Relaxed structures from a DFT study of CH3C(CH3)OH adsorbed on Cu(111)

They can include metastable forms and reference structures, such as a clean host or a free molecule. Learned potentials proposed many of the starting structures, and made any amorphous part.

A slab (C3Cu64H7O), relaxed in rev-vdW-DF2 with the first 32 atoms held:
75
Lattice="10.2041 0 0 -5.102 8.837 0 0 0 22.5" pbc="T T F"
Cu 1.276 0.736 6
Cu 3.826 0.736 6
Cu 6.378 0.736 6
Cu 8.929 0.736 6
Cu 0 2.946 6
Cu 2.551 2.946 6
Cu 5.102 2.946 6
Cu 7.653 2.946 6
Cu -1.276 5.155 6
Cu 1.275 5.155 6
Cu 3.826 5.155 6
Cu 6.378 5.155 6
Cu -2.551 7.364 6
Cu 0 7.364 6
Cu 2.551 7.364 6
Cu 5.102 7.364 6
Cu 0 0 8.083
Cu 2.551 0 8.083
Cu 5.102 0 8.083
Cu 7.653 0 8.083
Cu -1.276 2.209 8.083
Cu 1.275 2.209 8.083
Cu 3.826 2.209 8.083
Cu 6.378 2.209 8.083
Cu -2.551 4.418 8.083
Cu 0 4.418 8.083
Cu 2.551 4.418 8.083
Cu 5.102 4.418 8.083
Cu -3.827 6.628 8.083
Cu -1.276 6.628 8.083
Cu 1.276 6.628 8.083
Cu 3.826 6.628 8.083
Cu 2.519 1.489 10.145
Cu 5.069 1.49 10.147
Cu 7.622 1.487 10.135
Cu 3.792 3.701 10.142
Cu 6.343 3.705 10.13
Cu 2.519 5.912 10.138
Cu 5.074 5.913 10.142
Cu -3.857 8.115 10.146
Cu -1.311 8.115 10.143
Cu 1.242 8.115 10.146
Cu 3.8 8.119 10.138
Cu -0.035 1.512 10.173
Cu -1.299 3.715 10.19
Cu 1.226 3.693 10.169
Cu -2.559 5.895 10.172
Cu -0.05 5.902 10.167
Cu 7.566 2.941 12.148
Cu 1.243 0.745 12.204
Cu 8.877 0.744 12.191
Cu 3.787 0.758 12.212
Cu 6.333 0.753 12.215
Cu 2.529 2.962 12.198
Cu 5.053 2.965 12.207
Cu 1.269 5.195 12.165
Cu 3.795 5.178 12.203
Cu 6.328 5.173 12.184
Cu -2.591 7.391 12.207
Cu -0.041 7.408 12.186
Cu 2.518 7.392 12.2
Cu 5.065 7.385 12.207
Cu -0.028 2.95 12.294
Cu -1.31 5.189 12.406
O -0.499 3.366 14.424
C -1.016 4.745 14.392
H -1.257 2.758 14.54
H 1.048 5.447 14.563
H 7.115 4.15 14.772
C 0.064 5.593 15.039
H -0.19 6.661 14.974
C -2.31 4.811 15.185
H -2.709 5.835 15.179
H 0.166 5.312 16.107
H -2.117 4.517 16.237

A slab (C3Cu64H7O), relaxed in rev-vdW-DF2 with the first 32 atoms held:
75
Lattice="10.2041 0 0 -5.102 8.837 0 0 0 22.5" pbc="T T F"
Cu 1.276 0.736 6
Cu 3.826 0.736 6
Cu 6.378 0.736 6
Cu 8.929 0.736 6
Cu 0 2.946 6
Cu 2.551 2.946 6
Cu 5.102 2.946 6
Cu 7.653 2.946 6
Cu -1.276 5.155 6
Cu 1.275 5.155 6
Cu 3.826 5.155 6
Cu 6.378 5.155 6
Cu -2.551 7.364 6
Cu 0 7.364 6
Cu 2.551 7.364 6
Cu 5.102 7.364 6
Cu 0 0 8.083
Cu 2.551 0 8.083
Cu 5.102 0 8.083
Cu 7.653 0 8.083
Cu -1.276 2.209 8.083
Cu 1.275 2.209 8.083
Cu 3.826 2.209 8.083
Cu 6.378 2.209 8.083
Cu -2.551 4.418 8.083
Cu 0 4.418 8.083
Cu 2.551 4.418 8.083
Cu 5.102 4.418 8.083
Cu -3.827 6.628 8.083
Cu -1.276 6.628 8.083
Cu 1.276 6.628 8.083
Cu 3.826 6.628 8.083
Cu 2.519 1.493 10.138
Cu 5.074 1.494 10.142
Cu -1.311 3.696 10.143
Cu 1.241 3.696 10.146
Cu 3.799 3.7 10.138
Cu 6.347 3.696 10.145
Cu -2.584 5.907 10.145
Cu -0.034 5.908 10.146
Cu 2.52 5.905 10.135
Cu -1.31 8.12 10.142
Cu 1.241 8.123 10.13
Cu -0.051 1.484 10.167
Cu 7.645 1.476 10.172
Cu 5.066 5.93 10.173
Cu -3.876 8.112 10.169
Cu 3.803 8.133 10.189
Cu 2.464 7.358 12.148
Cu 1.268 0.776 12.165
Cu 3.794 0.759 12.203
Cu 6.326 0.755 12.184
Cu -0.041 2.988 12.186
Cu 2.517 2.973 12.2
Cu 5.064 2.966 12.207
Cu 7.612 2.972 12.207
Cu -1.316 5.176 12.212
Cu 1.23 5.171 12.215
Cu 3.774 5.161 12.191
Cu 6.345 5.163 12.204
Cu -2.574 7.38 12.198
Cu -0.049 7.383 12.207
Cu 5.075 7.368 12.294
Cu 8.89 0.766 12.407
C 9.175 0.314 14.392
O 4.615 7.781 14.421
H 3.87 7.159 14.548
H 1.021 1.054 14.577
H 2.01 8.514 14.759
C 0.031 1.18 15.048
H -0.242 2.243 14.982
C 7.876 0.351 15.178
H 7.456 1.367 15.175
H 0.131 0.9 16.116
H 8.07 0.057 16.231

A slab (C3Cu64H7O), relaxed in rev-vdW-DF2 with the first 32 atoms held:
75
Lattice="10.2041 0 0 -5.102 8.837 0 0 0 22.5" pbc="T T F"
Cu 1.276 0.736 6
Cu 3.826 0.736 6
Cu 6.378 0.736 6
Cu 8.929 0.736 6
Cu 0 2.946 6
Cu 2.551 2.946 6
Cu 5.102 2.946 6
Cu 7.653 2.946 6
Cu -1.276 5.155 6
Cu 1.275 5.155 6
Cu 3.826 5.155 6
Cu 6.378 5.155 6
Cu -2.551 7.364 6
Cu 0 7.364 6
Cu 2.551 7.364 6
Cu 5.102 7.364 6
Cu 0 0 8.083
Cu 2.551 0 8.083
Cu 5.102 0 8.083
Cu 7.653 0 8.083
Cu -1.276 2.209 8.083
Cu 1.275 2.209 8.083
Cu 3.826 2.209 8.083
Cu 6.378 2.209 8.083
Cu -2.551 4.418 8.083
Cu 0 4.418 8.083
Cu 2.551 4.418 8.083
Cu 5.102 4.418 8.083
Cu -3.827 6.628 8.083
Cu -1.276 6.628 8.083
Cu 1.276 6.628 8.083
Cu 3.826 6.628 8.083
Cu -0.029 1.492 10.142
Cu 2.519 1.488 10.145
Cu 5.066 1.485 10.145
Cu 7.62 1.486 10.143
Cu -1.307 3.698 10.142
Cu 3.793 3.698 10.144
Cu 6.343 3.698 10.145
Cu -2.583 5.913 10.136
Cu 5.068 5.912 10.138
Cu -3.855 8.122 10.143
Cu 3.798 8.123 10.131
Cu 1.239 3.721 10.177
Cu -0.024 5.922 10.195
Cu 2.503 5.903 10.16
Cu -1.286 8.104 10.17
Cu 1.221 8.11 10.166
Cu 2.548 7.409 12.148
Cu 1.236 0.758 12.209
Cu 3.785 0.761 12.205
Cu 6.34 0.771 12.188
Cu 8.893 0.76 12.206
Cu -0.05 2.951 12.201
Cu 2.52 2.954 12.205
Cu 5.062 2.965 12.211
Cu 7.604 2.959 12.208
Cu -1.354 5.149 12.167
Cu 3.804 5.173 12.19
Cu 6.325 5.172 12.2
Cu -2.608 7.389 12.185
Cu 5.066 7.386 12.207
Cu 1.242 5.152 12.294
Cu -0.049 7.388 12.407
O 1.123 5.777 14.428
C 0.185 6.911 14.392
H -1.457 5.472 14.545
H 2.029 6.131 14.54
H 1.729 8.413 14.782
C -1.089 6.391 15.032
H -1.887 7.146 14.979
H 5.178 0.086 15.174
C 0.765 8.066 15.188
H -0.895 6.147 16.096
H 0.916 7.756 16.242
